Relaxed structures from a DFT study of Al on Zr's site next to a vacancy of O in ZrO2 (P21/c)

They can include metastable forms and reference structures, such as a clean host or a free molecule. Learned potentials proposed many of the starting structures, and made any amorphous part.

A periodic cell (AlO95Zr47, net moment 1 μB), relaxed in r2SCAN:
143
Lattice="-4.2817 -10.4501 -5.2588 4.2817 -10.4501 5.2588 -11.1779 5.2251 5.2588" pbc="T T T"
Zr -3.418 -10.284 -3.801
O -4.954 -9.123 -2.805
O -4.486 -11.794 -2.46
O -4.471 -6.577 -2.514
O -2.615 -14.797 -1.817
O -7.773 -9.57 -1.835
O -2.638 -9.577 -1.84
O -2.605 -4.284 -1.835
Zr -6.05 -10.669 -1.525
Zr -6.061 -5.471 -1.531
Zr -3.808 -13.291 -1.085
Zr -8.971 -8.065 -1.106
Zr -3.801 -8.072 -1.125
O -2.077 -17.411 -0.821
O -7.238 -12.174 -0.814
O -2.084 -12.187 -0.8
O -7.25 -6.962 -0.805
O -12.426 -6.925 -0.799
O -2.095 -6.942 -0.805
O -5.387 -14.414 -0.109
O -0.224 -14.412 -0.118
O -10.547 -9.17 -0.121
O -5.38 -9.181 -0.137
O -0.246 -9.179 -0.122
O -10.554 -3.957 -0.117
O -5.405 -3.973 -0.118
O -0.263 -3.986 -0.106
O -4.914 -11.722 0.142
O -10.072 -6.497 0.116
O -4.915 -6.5 0.123
O -3.051 -13.952 0.818
O -8.203 -8.731 0.797
O -3.049 -8.728 0.802
O -13.405 -3.496 0.8
O -8.216 -3.502 0.808
O -3.06 -3.488 0.766
Zr -1.337 -18.083 1.082
Zr -6.491 -12.84 1.112
Zr -1.33 -12.842 1.109
Zr -11.657 -7.62 1.101
Zr -6.487 -7.616 1.106
Zr -1.326 -7.625 1.106
Zr -11.664 -2.389 1.1
Zr -6.505 -2.386 1.115
Zr -1.325 -2.429 1.17
Zr -4.251 -15.463 1.526
Zr 0.904 -15.451 1.522
Zr -9.402 -10.225 1.528
Zr -4.247 -10.228 1.527
Zr 0.914 -10.239 1.549
Zr -9.414 -5.008 1.526
Zr -4.243 -5.006 1.526
Zr 0.91 -5.007 1.52
Zr -4.244 0.21 1.52
O -2.522 -16.584 1.815
O -7.682 -11.333 1.831
O -2.517 -11.331 1.825
O -12.843 -6.108 1.815
O -7.694 -6.127 1.836
O -2.522 -6.111 1.82
O -7.694 -0.87 1.812
O -2.525 -0.893 1.787
O -0.689 -14.352 2.506
O -5.822 -14.332 2.512
O -10.976 -9.104 2.512
O -5.82 -9.104 2.51
O -0.631 -9.127 2.519
O -10.987 -3.875 2.508
O -5.82 -3.879 2.502
O -0.661 -3.901 2.533
O -5.825 1.344 2.507
O -5.352 -17.019 2.747
O -10.495 -11.788 2.736
O -0.194 -6.588 2.749
O -5.361 -1.337 2.74
O -5.35 -11.79 2.762
O -0.186 -11.805 2.769
O -10.512 -6.562 2.754
O -5.355 -6.561 2.765
O -10.52 -1.326 2.752
O -8.625 -14.754 3.403
O -3.498 -14.806 3.439
O -3.489 -9.562 3.438
O -8.636 -9.539 3.44
O -8.644 -4.327 3.42
O -3.476 -4.326 3.419
O -8.669 0.913 3.44
O 1.751 -9.574 3.455
Zr -6.928 -15.898 3.733
Zr -12.065 -10.67 3.726
Zr -6.925 -10.669 3.75
Zr -1.775 -10.676 3.74
Zr -1.762 -5.462 3.738
Zr -12.097 -5.439 3.728
Zr -6.93 -5.438 3.738
Zr -12.081 -0.216 3.745
Zr -6.954 -0.189 3.721
Zr -9.846 -13.302 4.145
Zr 0.508 -8.093 4.147
Zr -9.852 -2.837 4.15
Zr -4.683 -2.826 4.142
Zr -4.692 -13.288 4.158
Zr 0.398 -13.323 4.161
Zr -4.696 -8.064 4.168
Zr -9.835 -8.045 4.165
Zr -9.913 2.477 4.176
O -8.13 -1.719 4.433
O -8.127 -12.168 4.463
O -2.961 -12.189 4.451
O -8.148 -6.891 4.518
O -2.972 -6.949 4.455
O -11.395 -14.562 4.977
O -1.1 -9.193 5.136
O -6.25 -3.954 5.12
O -6.269 -9.177 5.154
O -10.938 -11.741 5.372
O -5.792 -11.722 5.389
O -0.628 -11.736 5.376
O -10.935 -6.492 5.397
O -5.795 -6.504 5.419
O -0.626 -6.503 5.376
O -10.934 -1.283 5.381
O -5.787 -1.253 5.361
O -10.973 3.81 5.486
O -9.071 -3.519 6.049
O -9.088 -8.697 6.082
O -3.922 -8.725 6.061
O 1.22 -8.717 6.065
O -3.928 -3.49 6.052
O -9.085 1.721 6.063
Zr -7.362 -2.361 6.324
Zr -7.388 -7.561 6.43
Zr -2.198 -7.622 6.356
Zr -5.136 -10.204 6.8
Zr -5.109 -5.008 6.782
O -8.559 -11.32 7.084
O -3.404 -6.12 7.082
O -8.55 -0.883 7.073
O -8.554 -6.095 7.251
O -6.729 -3.848 7.713
O -6.701 -9.037 7.788
O -6.291 -6.403 8.109
Al -7.73 -5.074 8.649

A periodic cell (AlO95Zr47, charge -1), relaxed in r2SCAN:
143
Lattice="-4.2817 -10.4501 -5.2588 4.2817 -10.4501 5.2588 -11.1779 5.2251 5.2588" pbc="T T T"
Zr -3.388 -10.28 -3.789
O -4.948 -9.114 -2.809
O -4.503 -11.781 -2.455
O -4.473 -6.569 -2.505
O -2.625 -14.793 -1.814
O -7.775 -9.552 -1.825
O -2.632 -9.582 -1.826
O -2.61 -4.332 -1.832
Zr -6.063 -10.673 -1.516
Zr -6.032 -5.432 -1.515
Zr -3.82 -13.286 -1.096
Zr -8.965 -8.051 -1.103
Zr -3.803 -8.073 -1.127
O -2.103 -17.414 -0.813
O -7.259 -12.172 -0.796
O -2.092 -12.187 -0.802
O -12.401 -6.959 -0.803
O -2.09 -6.954 -0.816
O -7.238 -6.944 -0.8
O -5.391 -14.409 -0.114
O -0.24 -14.425 -0.118
O -10.532 -9.181 -0.122
O -5.384 -9.172 -0.136
O -0.242 -9.178 -0.124
O -10.547 -3.967 -0.118
O -0.243 -3.986 -0.121
O -5.367 -3.936 -0.119
O -4.927 -11.72 0.144
O -10.066 -6.501 0.119
O -4.909 -6.483 0.127
O -3.057 -13.95 0.818
O -8.205 -8.726 0.814
O -3.06 -8.721 0.804
O -13.406 -3.523 0.801
O -8.209 -3.504 0.814
O -3.035 -3.482 0.78
Zr -1.354 -18.08 1.088
Zr -6.498 -12.851 1.114
Zr -1.333 -12.844 1.113
Zr -11.649 -7.634 1.1
Zr -6.481 -7.608 1.107
Zr -1.335 -7.617 1.101
Zr -11.682 -2.408 1.082
Zr -6.486 -2.391 1.105
Zr -1.309 -2.359 1.109
Zr -4.248 -15.464 1.528
Zr 0.891 -15.467 1.52
Zr -9.399 -10.229 1.525
Zr -4.255 -10.226 1.531
Zr 0.904 -10.215 1.524
Zr -9.414 -5.01 1.528
Zr -4.24 -4.981 1.519
Zr 0.906 -5.002 1.517
Zr -4.256 0.217 1.529
O -2.514 -16.574 1.821
O -7.689 -11.34 1.826
O -2.531 -11.335 1.824
O -12.811 -6.114 1.83
O -7.685 -6.117 1.833
O -2.527 -6.1 1.812
O -7.68 -0.866 1.798
O -2.542 -0.887 1.844
O -5.821 -14.339 2.513
O -0.66 -14.327 2.514
O -10.978 -9.125 2.512
O -5.831 -9.106 2.509
O -0.668 -9.112 2.509
O -10.982 -3.881 2.506
O -5.831 -3.881 2.525
O -0.663 -3.877 2.516
O -5.828 1.351 2.508
O -5.332 -17.016 2.748
O -10.552 -11.852 2.741
O -0.203 -6.58 2.746
O -10.515 -1.332 2.746
O -5.357 -1.342 2.748
O -5.356 -11.798 2.762
O -0.197 -11.786 2.753
O -10.496 -6.579 2.754
O -5.353 -6.562 2.763
O -8.654 -14.804 3.432
O -3.486 -14.796 3.44
O -3.498 -9.564 3.439
O 1.7 -9.577 3.428
O -8.656 -4.354 3.441
O -3.482 -4.319 3.419
O -8.666 0.896 3.432
O -8.662 -9.582 3.451
Zr -6.939 -15.911 3.726
Zr -12.092 -10.688 3.727
Zr -1.777 -10.676 3.739
Zr -6.936 -5.456 3.748
Zr -12.084 -5.449 3.731
Zr -1.766 -5.45 3.731
Zr -12.072 -0.221 3.735
Zr -6.952 -0.2 3.721
Zr -6.94 -10.695 3.755
Zr -9.896 -13.358 4.103
Zr 0.486 -8.098 4.137
Zr -4.692 -13.291 4.162
Zr 0.547 -13.235 4.155
Zr -9.847 -8.065 4.163
Zr -4.707 -8.063 4.171
Zr -9.835 -2.828 4.152
Zr -4.693 -2.835 4.169
Zr -9.896 2.462 4.17
O -8.128 -12.211 4.436
O 2.284 -12.09 4.447
O -8.103 -1.746 4.408
O -2.966 -12.185 4.452
O -8.138 -6.945 4.474
O -2.98 -6.94 4.452
O -11.435 -14.641 4.917
O -6.273 -9.197 5.148
O -1.112 -9.187 5.132
O -6.282 -3.973 5.181
O -10.963 -11.761 5.377
O -5.798 -11.736 5.386
O -0.627 -11.718 5.378
O -10.944 -6.499 5.382
O -5.814 -6.52 5.416
O -0.634 -6.494 5.376
O -10.936 -1.282 5.375
O -5.782 -1.263 5.377
O -10.8 3.773 5.566
O -9.104 -8.706 6.085
O -3.931 -8.725 6.058
O 1.213 -8.728 6.059
O -9.08 -3.483 6.065
O -3.923 -3.516 6.053
O -9.049 1.683 6.052
Zr -7.401 -7.569 6.417
Zr -2.214 -7.607 6.359
Zr -7.336 -2.384 6.358
Zr -5.135 -10.217 6.79
Zr -5.168 -4.984 6.814
O -8.556 -11.328 7.066
O -8.573 -6.069 7.128
O -3.409 -6.137 7.11
O -8.565 -0.885 7.081
O -6.697 -9.046 7.775
O -6.373 -6.409 8.134
Al -7.996 -5.462 8.887
